Relaxed structures from a DFT study of Rh on Au's site in Au (Fm-3m)

They can include metastable forms and reference structures, such as a clean host or a free molecule. Learned potentials proposed many of the starting structures, and made any amorphous part.

A periodic cell (Au215Rh), relaxed in r2SCAN:
216
Lattice="0 12.3734 12.3734 12.3734 0 12.3734 12.3734 12.3734 0" pbc="T T T"
Rh 0 0 0
Au 2.034 2.034 0
Au 4.113 4.113 0
Au 6.187 6.187 0
Au 8.261 8.261 0
Au 10.339 10.339 0
Au 2.034 0 2.034
Au 0 2.034 2.034
Au 12.373 10.339 2.034
Au 10.339 12.373 2.034
Au 4.117 2.057 2.057
Au 2.057 4.117 2.057
Au 6.184 4.124 2.061
Au 4.124 6.184 2.061
Au 8.25 6.19 2.061
Au 6.19 8.25 2.061
Au 10.316 8.256 2.057
Au 8.256 10.316 2.057
Au 4.113 0 4.113
Au 2.057 2.057 4.117
Au 6.184 2.061 4.124
Au 0 4.113 4.113
Au 4.122 4.122 4.122
Au 8.249 4.125 4.125
Au 2.061 6.184 4.124
Au 6.187 6.187 4.124
Au 10.312 6.19 4.124
Au 4.125 8.249 4.125
Au 8.251 8.251 4.122
Au 12.373 8.261 4.113
Au 6.19 10.312 4.124
Au 10.316 10.316 4.117
Au 14.431 10.316 4.117
Au 8.261 12.373 4.113
Au 12.373 12.373 4.139
Au 10.316 14.431 4.117
Au 6.187 0 6.187
Au 4.124 2.061 6.184
Au 8.25 2.061 6.19
Au 2.061 4.124 6.184
Au 6.187 4.124 6.187
Au 10.312 4.124 6.19
Au 0 6.187 6.187
Au 4.124 6.187 6.187
Au 8.25 6.187 6.187
Au 12.373 6.187 6.187
Au 2.061 8.25 6.19
Au 6.187 8.25 6.187
Au 10.312 8.25 6.184
Au 14.435 8.25 6.184
Au 4.124 10.312 6.19
Au 8.25 10.312 6.184
Au 12.373 10.309 6.188
Au 16.497 10.312 6.184
Au 6.187 12.373 6.187
Au 10.309 12.373 6.188
Au 14.438 12.373 6.188
Au 8.25 14.435 6.184
Au 12.373 14.438 6.188
Au 10.312 16.497 6.184
Au 6.19 2.061 8.25
Au 4.125 4.125 8.249
Au 2.061 6.19 8.25
Au 6.187 6.187 8.25
Au 10.312 6.184 8.25
Au 14.435 6.184 8.25
Au 8.249 8.249 8.249
Au 12.373 8.248 8.248
Au 16.498 8.249 8.249
Au 6.184 10.312 8.25
Au 10.311 10.311 8.249
Au 14.436 10.311 8.249
Au 18.563 10.312 8.25
Au 8.248 12.373 8.248
Au 12.373 12.373 8.25
Au 16.499 12.373 8.248
Au 6.184 14.435 8.25
Au 10.311 14.436 8.249
Au 14.436 14.436 8.249
Au 8.249 16.498 8.249
Au 12.373 16.499 8.248
Au 10.312 18.563 8.25
Au 8.261 0 8.261
Au 10.316 2.057 8.256
Au 8.251 4.122 8.251
Au 12.373 4.113 8.261
Au 0 8.261 8.261
Au 4.122 8.251 8.251
Au 2.057 10.316 8.256
Au 4.113 12.373 8.261
Au 10.339 0 10.339
Au 12.373 2.034 10.339
Au 8.256 2.057 10.316
Au 6.19 4.124 10.312
Au 10.316 4.117 10.316
Au 14.431 4.117 10.316
Au 4.124 6.19 10.312
Au 8.25 6.184 10.312
Au 12.373 6.188 10.309
Au 16.497 6.184 10.312
Au 6.184 8.25 10.312
Au 10.311 8.249 10.311
Au 14.436 8.249 10.311
Au 18.563 8.25 10.312
Au 2.057 8.256 10.316
Au 0 10.339 10.339
Au 4.117 10.316 10.316
Au 8.249 10.311 10.311
Au 12.373 10.311 10.311
Au 16.498 10.311 10.311
Au 20.63 10.316 10.316
Au 2.034 12.373 10.339
Au 6.188 12.373 10.309
Au 10.311 12.373 10.311
Au 14.436 12.373 10.311
Au 18.559 12.373 10.309
Au 4.117 14.431 10.316
Au 8.249 14.436 10.311
Au 12.373 14.436 10.311
Au 16.498 14.436 10.311
Au 6.184 16.497 10.312
Au 10.311 16.498 10.311
Au 14.436 16.498 10.311
Au 8.25 18.563 10.312
Au 12.373 18.559 10.309
Au 10.316 20.63 10.316
Au 10.339 2.034 12.373
Au 8.261 4.113 12.373
Au 12.373 4.139 12.373
Au 6.187 6.187 12.373
Au 10.309 6.188 12.373
Au 14.438 6.188 12.373
Au 8.248 8.248 12.373
Au 12.373 8.25 12.373
Au 16.499 8.248 12.373
Au 4.113 8.261 12.373
Au 2.034 10.339 12.373
Au 6.188 10.309 12.373
Au 10.311 10.311 12.373
Au 14.436 10.311 12.373
Au 18.559 10.309 12.373
Au 4.139 12.373 12.373
Au 8.25 12.373 12.373
Au 12.373 12.373 12.373
Au 16.497 12.373 12.373
Au 20.608 12.373 12.373
Au 6.188 14.438 12.373
Au 10.311 14.436 12.373
Au 14.436 14.436 12.373
Au 18.559 14.438 12.373
Au 8.248 16.499 12.373
Au 12.373 16.497 12.373
Au 16.499 16.499 12.373
Au 10.309 18.559 12.373
Au 14.438 18.559 12.373
Au 12.373 20.608 12.373
Au 10.316 4.117 14.431
Au 8.25 6.184 14.435
Au 12.373 6.188 14.438
Au 6.184 8.25 14.435
Au 10.311 8.249 14.436
Au 14.436 8.249 14.436
Au 4.117 10.316 14.431
Au 8.249 10.311 14.436
Au 12.373 10.311 14.436
Au 16.498 10.311 14.436
Au 6.188 12.373 14.438
Au 10.311 12.373 14.436
Au 14.436 12.373 14.436
Au 18.559 12.373 14.438
Au 8.249 14.436 14.436
Au 12.373 14.436 14.436
Au 16.498 14.436 14.436
Au 20.63 14.431 14.431
Au 10.311 16.498 14.436
Au 14.436 16.498 14.436
Au 18.563 16.497 14.435
Au 12.373 18.559 14.438
Au 16.497 18.563 14.435
Au 14.431 20.63 14.431
Au 10.312 6.184 16.497
Au 8.249 8.249 16.498
Au 12.373 8.248 16.499
Au 6.184 10.312 16.497
Au 10.311 10.311 16.498
Au 14.436 10.311 16.498
Au 8.248 12.373 16.499
Au 12.373 12.373 16.497
Au 16.499 12.373 16.499
Au 10.311 14.436 16.498
Au 14.436 14.436 16.498
Au 18.563 14.435 16.497
Au 12.373 16.499 16.499
Au 16.498 16.498 16.498
Au 20.625 16.495 16.495
Au 14.435 18.563 16.497
Au 18.56 18.56 16.497
Au 16.495 20.625 16.495
Au 10.312 8.25 18.563
Au 8.25 10.312 18.563
Au 12.373 10.309 18.559
Au 10.309 12.373 18.559
Au 14.438 12.373 18.559
Au 12.373 14.438 18.559
Au 16.497 14.435 18.563
Au 14.435 16.497 18.563
Au 18.56 16.497 18.56
Au 16.497 18.56 18.56
Au 20.623 18.56 18.56
Au 18.56 20.623 18.56
Au 10.316 10.316 20.63
Au 12.373 12.373 20.608
Au 14.431 14.431 20.63
Au 16.495 16.495 20.625
Au 18.56 18.56 20.623
Au 20.625 20.625 20.625
